Relaxed crystal structures

Ti3CoN (Cmcm), relaxed in r2SCAN:
{"group": "Cmcm", "cell": {"a": 2.988, "b": 10.443, "c": 8.077}, "sites": [["Ti", "4c", 0, 0.0596, 0.25], ["Ti", "8f", 0, 0.3692, 0.0606], ["Co", "4c", 0, 0.7469, 0.25], ["N", "4a", 0, 0, 0]]}
